Relaxed structures: P6/mmm BaAg5(0001) on Fm-3m Rh2P(111)

3 cells of BaAg5(0001) on 7 of Rh2P(111), with [01-10] along [2-31]; the film is strained by +1.9% and +1.9% in the plane and −1.7% along its normal. The learned potential PET-MAD placed the film on the substrate, for up to three pairs of terminations. DFT then relaxed up to 6 Å on each side of the interface, with the rest of the substrate held and the rest of the film rigid, and the same atoms of each slab alone.

The interface (45 Ag, 9 Ba, 28 P and 56 Rh atoms), relaxed in r2SCAN+rVV10:
138
Lattice="-1.9438 10.1005 0 -7.7754 -6.7336 0 0 0 38.4" pbc="T T F"
Rh -7.772 -4.493 7.079
Rh -5.828 -1.126 7.079
Rh -1.941 -1.126 7.079
Rh -7.772 2.241 7.079
Rh -3.885 2.241 7.079
Rh -5.828 5.608 7.079
Rh -1.941 5.608 7.079
P -5.83 -3.369 7.802
P -7.773 -0.003 7.802
P -3.886 -0.003 7.802
P -9.717 3.364 7.802
P -5.83 3.364 7.802
P -1.942 3.364 7.802
P -3.886 6.731 7.802
Rh -7.773 -2.246 8.615
Rh -3.886 -2.246 8.615
Rh -5.829 1.121 8.615
Rh -1.942 1.121 8.615
Rh -7.773 4.487 8.615
Rh -3.886 4.487 8.615
Rh -1.942 7.854 8.615
Rh -5.831 -3.367 10.18
Rh -7.775 0 10.18
Rh -3.887 0 10.18
Rh 0.001 0 10.18
Rh -5.831 3.366 10.18
Rh -1.943 3.366 10.18
Rh -3.887 6.733 10.18
P -7.776 -2.243 10.971
P -3.888 -2.243 10.971
P -5.832 1.124 10.971
P -1.944 1.124 10.971
P -7.776 4.491 10.971
P -3.888 4.491 10.971
P -1.944 7.857 10.971
Rh -7.775 -4.489 11.755
Rh -5.832 -1.122 11.755
Rh -1.944 -1.122 11.755
Rh -7.775 2.244 11.755
Rh -3.888 2.244 11.755
Rh -5.832 5.611 11.755
Rh -1.944 5.611 11.755
Rh -7.763 -2.26 13.341
Rh -3.883 -2.246 13.348
Rh -5.817 1.113 13.334
Rh -1.954 1.115 13.342
Rh -7.774 4.497 13.335
Rh -3.88 4.498 13.341
Rh -1.948 7.847 13.337
P -7.768 -4.498 14.13
P -5.822 -1.14 14.144
P -1.948 -1.127 14.143
P -7.769 2.235 14.106
P -3.887 2.235 14.129
P -5.82 5.612 14.144
P -1.937 5.609 14.126
Rh -7.755 -0.017 14.899
Rh -5.824 3.368 14.895
Rh -1.938 3.358 14.92
Rh -1.946 10.088 14.902
Rh -5.813 -3.38 14.962
Rh -3.894 -0.014 14.965
Rh -3.881 6.739 14.96
Rh -7.765 2.234 16.444
Rh -7.769 -4.541 16.51
Rh -3.922 2.265 16.509
Rh -1.894 5.626 16.502
Rh -5.862 -1.134 16.562
Rh -1.919 -1.095 16.555
Rh -5.803 5.57 16.551
P -1.938 3.359 17.234
P -5.816 -3.424 17.333
P -7.756 -0.008 17.263
P -3.929 0.005 17.336
P -5.832 3.368 17.262
P -3.843 6.758 17.323
P -1.941 10.083 17.266
Rh -3.878 -2.26 17.994
Rh -7.793 -2.35 18.078
Rh -5.88 1.168 18.081
Rh -2.01 1.184 18.07
Rh -7.781 4.399 18.071
Rh -3.779 4.519 18.071
Rh -1.858 7.871 18.065
Ag -7.764 2.214 20.023
Ag -1.931 3.351 20.087
Ag -6.776 -4.303 20.175
Ag -4.173 1.242 20.175
Ag -2.568 6.318 20.166
Ba -6.949 -1.002 20.447
Ba -1.216 -0.23 20.43
Ba -5.352 4.496 20.452
Ag -3.85 -2.279 20.556
Ag -9.011 1.031 22.374
Ag -6.1 1.698 22.378
Ag -8.134 3.895 22.376
Ag -8.13 -3.935 22.509
Ag -3.162 2.241 22.505
Ag -2.244 4.956 22.508
Ag -5.277 -3.417 22.572
Ag -4.152 -0.488 22.575
Ag -4.099 7.179 22.573
Ag -7.744 2.204 24.649
Ag -6.498 -4.602 24.722
Ag -3.851 -2.286 24.712
Ag -4.561 1.164 24.723
Ag -2.48 6.701 24.726
Ba -7.08 -1.173 24.791
Ba -1.287 -0.054 24.766
Ag -1.912 3.326 24.755
Ba -5.154 4.479 24.777
Ag -8.072 -3.965 26.957
Ag -5.156 -3.404 26.957
Ag -4.184 -0.598 26.957
Ag -9.044 1.085 26.957
Ag -6.128 1.646 26.957
Ag -3.212 2.208 26.957
Ag -8.072 3.891 26.957
Ag -2.24 5.013 26.957
Ag -4.184 7.258 26.957
Ag -6.451 -4.522 29.168
Ag -3.857 -2.277 29.169
Ag -4.507 1.089 29.168
Ag -7.745 2.212 29.169
Ag -1.913 3.335 29.169
Ag -2.563 6.7 29.168
Ba -7.099 -1.157 29.324
Ba -1.268 -0.035 29.324
Ba -5.155 4.454 29.324
Ag -8.075 -3.96 31.367
Ag -5.159 -3.402 31.367
Ag -4.188 -0.594 31.367
Ag -9.047 1.087 31.367
Ag -6.131 1.651 31.367
Ag -3.215 2.21 31.367
Ag -8.076 3.895 31.367
Ag -2.244 5.018 31.367
Ag -4.188 7.262 31.367

The strained slab of P6/mmm BaAg5(0001) alone (45 Ag and 9 Ba atoms), relaxed in r2SCAN+rVV10:
54
Lattice="-1.9438 10.1005 0 -7.7754 -6.7336 0 0 0 25.6" pbc="T T F"
Ba -7.086 -1.162 7.194
Ba -1.255 -0.04 7.194
Ba -5.142 4.449 7.194
Ag -6.399 -4.544 7.279
Ag -3.886 -2.271 7.278
Ag -4.455 1.067 7.279
Ag -7.774 2.219 7.278
Ag -1.942 3.341 7.278
Ag -2.511 6.679 7.279
Ag -8.058 -3.969 9.497
Ag -5.142 -3.408 9.512
Ag -4.17 -0.602 9.513
Ag -9.03 1.081 9.512
Ag -6.114 1.642 9.497
Ag -3.198 2.204 9.512
Ag -8.058 3.887 9.513
Ag -2.227 5.009 9.513
Ag -4.17 7.253 9.497
Ag -6.433 -4.534 11.734
Ag -3.851 -2.286 11.734
Ag -4.489 1.078 11.734
Ag -7.739 2.203 11.734
Ag -1.907 3.325 11.734
Ag -2.545 6.689 11.734
Ba -7.085 -1.165 11.765
Ba -1.254 -0.042 11.765
Ba -5.141 4.447 11.765
Ag -8.056 -3.972 13.981
Ag -5.141 -3.411 13.981
Ag -4.169 -0.605 13.981
Ag -9.028 1.078 13.981
Ag -6.113 1.639 13.981
Ag -3.197 2.2 13.981
Ag -8.056 3.884 13.981
Ag -2.225 5.006 13.981
Ag -4.169 7.251 13.981
Ag -6.435 -4.529 16.192
Ag -3.841 -2.284 16.193
Ag -4.491 1.082 16.192
Ag -7.729 2.205 16.193
Ag -1.898 3.328 16.193
Ag -2.547 6.693 16.192
Ba -7.084 -1.165 16.349
Ba -1.252 -0.042 16.349
Ba -5.14 4.447 16.349
Ag -8.06 -3.968 18.392
Ag -5.144 -3.409 18.391
Ag -4.173 -0.601 18.391
Ag -9.031 1.08 18.391
Ag -6.116 1.644 18.392
Ag -3.2 2.203 18.391
Ag -8.06 3.888 18.391
Ag -2.229 5.01 18.391
Ag -4.172 7.255 18.392

The interface (45 Ag, 9 Ba, 28 P and 56 Rh atoms), relaxed in r2SCAN+rVV10:
138
Lattice="-1.9438 10.1005 0 -7.7754 -6.7336 0 0 0 38.4" pbc="T T F"
Rh -7.772 -4.493 7.172
Rh -5.828 -1.126 7.172
Rh -1.941 -1.126 7.172
Rh -7.772 2.241 7.172
Rh -3.885 2.241 7.172
Rh -5.828 5.608 7.172
Rh -1.941 5.608 7.172
P -5.83 -3.369 7.895
P -7.773 -0.003 7.895
P -3.886 -0.003 7.895
P -9.717 3.364 7.895
P -5.83 3.364 7.895
P -1.942 3.364 7.895
P -3.886 6.731 7.895
Rh -7.773 -2.246 8.708
Rh -3.886 -2.246 8.708
Rh -5.829 1.121 8.708
Rh -1.942 1.121 8.708
Rh -7.773 4.487 8.708
Rh -3.886 4.487 8.708
Rh -1.942 7.854 8.708
Rh -5.831 -3.367 10.273
Rh -7.775 0 10.273
Rh -3.887 0 10.273
Rh 0.001 0 10.273
Rh -5.831 3.366 10.273
Rh -1.943 3.366 10.273
Rh -3.887 6.733 10.273
P -7.776 -2.243 11.064
P -3.888 -2.243 11.064
P -5.832 1.124 11.064
P -1.944 1.124 11.064
P -7.776 4.491 11.064
P -3.888 4.491 11.064
P -1.944 7.857 11.064
Rh -7.775 -4.489 11.848
Rh -5.832 -1.122 11.848
Rh -1.944 -1.122 11.848
Rh -7.775 2.244 11.848
Rh -3.888 2.244 11.848
Rh -5.832 5.611 11.848
Rh -1.944 5.611 11.848
Rh -3.887 -2.256 13.434
Rh -7.776 -2.232 13.428
Rh -5.826 1.116 13.427
Rh -1.931 1.119 13.429
Rh -7.767 4.48 13.439
Rh -3.886 4.49 13.435
Rh -1.953 7.856 13.437
P -7.777 -4.492 14.22
P -5.824 -1.12 14.21
P -1.941 -1.128 14.229
P -7.77 2.243 14.224
P -3.867 2.231 14.225
P -5.834 5.595 14.225
P -1.946 5.611 14.226
Rh -5.851 -3.373 15.006
Rh -7.781 0.017 15.015
Rh -3.865 -0.006 15.006
Rh -5.804 3.33 15.022
Rh -9.71 3.364 15.03
Rh -1.931 3.366 15.008
Rh -3.896 6.726 15.043
Rh -7.801 -4.481 16.629
Rh -5.813 -1.099 16.559
Rh -1.944 -1.108 16.629
Rh -3.81 2.208 16.613
Rh -7.76 2.266 16.642
Rh -5.889 5.567 16.592
Rh -1.934 5.591 16.613
P -5.866 -3.37 17.345
P -7.771 -6.719 17.387
P -7.747 0.025 17.352
P -3.854 -0.021 17.399
P -5.841 3.344 17.368
P -1.918 3.378 17.399
P -3.905 6.712 17.381
Rh -3.931 -2.299 18.11
Rh -3.924 4.47 18.102
Rh -1.955 7.823 18.123
Rh -7.717 -2.176 18.165
Rh -5.73 1.123 18.165
Rh -1.906 1.098 18.32
Rh -7.836 4.531 18.283
Ag -5.798 5.574 19.937
Ag -8.036 -4.008 20.034
Ag -2.278 -1.527 19.976
Ag -3.684 2.497 20.012
Ag -7.27 -0.053 20.063
Ag -9.271 2.871 20.147
Ag -5.672 -2.406 20.235
Ag -6.502 2.818 20.249
Ba -2.524 5.827 20.626
Ag -1.741 0.82 21.151
Ag -3.554 -2.966 22.198
Ag -7.459 -1.83 22.241
Ag -4.903 3.943 22.217
Ba -4.672 0.28 22.258
Ag -7.952 1.431 22.273
Ag -2.017 3.153 22.345
Ag -2.993 8.683 22.428
Ba -6.314 -5.13 22.509
Ag -5.464 -2.367 24.448
Ag -1.616 0.945 24.357
Ag -6.4 2.646 24.442
Ag -7.425 -0.158 24.507
Ag -5.404 5.491 24.497
Ag -8.377 -2.949 24.589
Ag -2.611 -1.816 24.585
Ag -9.276 2.158 24.63
Ag -3.563 3.175 24.57
Ba -6.43 -5.204 26.752
Ag -3.838 -2.959 26.752
Ag -7.078 -1.837 26.752
Ag -1.246 -0.715 26.752
Ba -4.486 0.408 26.752
Ag -7.726 1.53 26.752
Ag -1.894 2.652 26.752
Ag -5.134 3.775 26.752
Ba -2.542 6.019 26.752
Ag -8.375 -2.958 28.99
Ag -5.455 -2.396 28.988
Ag -2.543 -1.836 28.99
Ag -7.403 -0.153 28.991
Ag -1.571 0.969 28.991
Ag -9.343 2.093 28.988
Ag -6.431 2.653 28.99
Ag -3.511 3.216 28.988
Ag -5.459 5.458 28.991
Ag -3.841 -2.953 31.222
Ag -7.078 -1.828 31.219
Ag -1.246 -0.706 31.219
Ag -7.729 1.536 31.222
Ag -1.897 2.659 31.222
Ag -5.134 3.783 31.219
Ba -6.431 -5.197 31.32
Ba -4.487 0.414 31.32
Ba -2.543 6.026 31.32

The strained slab of P6/mmm BaAg5(0001) alone (45 Ag and 9 Ba atoms), relaxed in r2SCAN+rVV10:
54
Lattice="-1.9438 10.1005 0 -7.7754 -6.7336 0 0 0 25.6" pbc="T T F"
Ag -8.373 -2.911 7.197
Ag -5.457 -2.35 7.204
Ag -2.541 -1.788 7.197
Ag -7.401 -0.105 7.197
Ag -1.569 1.017 7.197
Ag -9.344 2.139 7.204
Ag -6.429 2.701 7.197
Ag -3.513 3.262 7.204
Ag -5.457 5.506 7.197
Ba -6.428 -5.156 9.179
Ba -4.485 0.456 9.179
Ba -2.541 6.067 9.179
Ag -3.836 -2.912 9.396
Ag -7.078 -1.789 9.396
Ag -1.246 -0.667 9.396
Ag -7.723 1.577 9.396
Ag -1.892 2.699 9.396
Ag -5.134 3.822 9.396
Ag -8.372 -2.912 11.599
Ag -5.455 -2.351 11.596
Ag -2.54 -1.79 11.599
Ag -7.399 -0.107 11.599
Ag -1.567 1.016 11.599
Ag -9.343 2.138 11.596
Ag -6.428 2.699 11.599
Ag -3.511 3.261 11.596
Ag -5.455 5.505 11.599
Ba -6.426 -5.158 13.837
Ag -3.834 -2.913 13.837
Ag -7.074 -1.791 13.837
Ag -1.242 -0.668 13.837
Ba -4.482 0.454 13.837
Ag -7.722 1.576 13.837
Ag -1.89 2.698 13.837
Ag -5.13 3.821 13.837
Ba -2.538 6.065 13.837
Ag -8.371 -2.912 16.075
Ag -5.451 -2.35 16.073
Ag -2.54 -1.79 16.075
Ag -7.399 -0.107 16.076
Ag -1.567 1.015 16.076
Ag -9.339 2.139 16.073
Ag -6.427 2.699 16.075
Ag -3.508 3.262 16.073
Ag -5.455 5.504 16.076
Ag -3.837 -2.907 18.307
Ag -7.074 -1.782 18.304
Ag -1.242 -0.66 18.304
Ag -7.725 1.583 18.307
Ag -1.894 2.705 18.307
Ag -5.13 3.829 18.304
Ba -6.427 -5.151 18.405
Ba -4.483 0.46 18.405
Ba -2.539 6.072 18.405
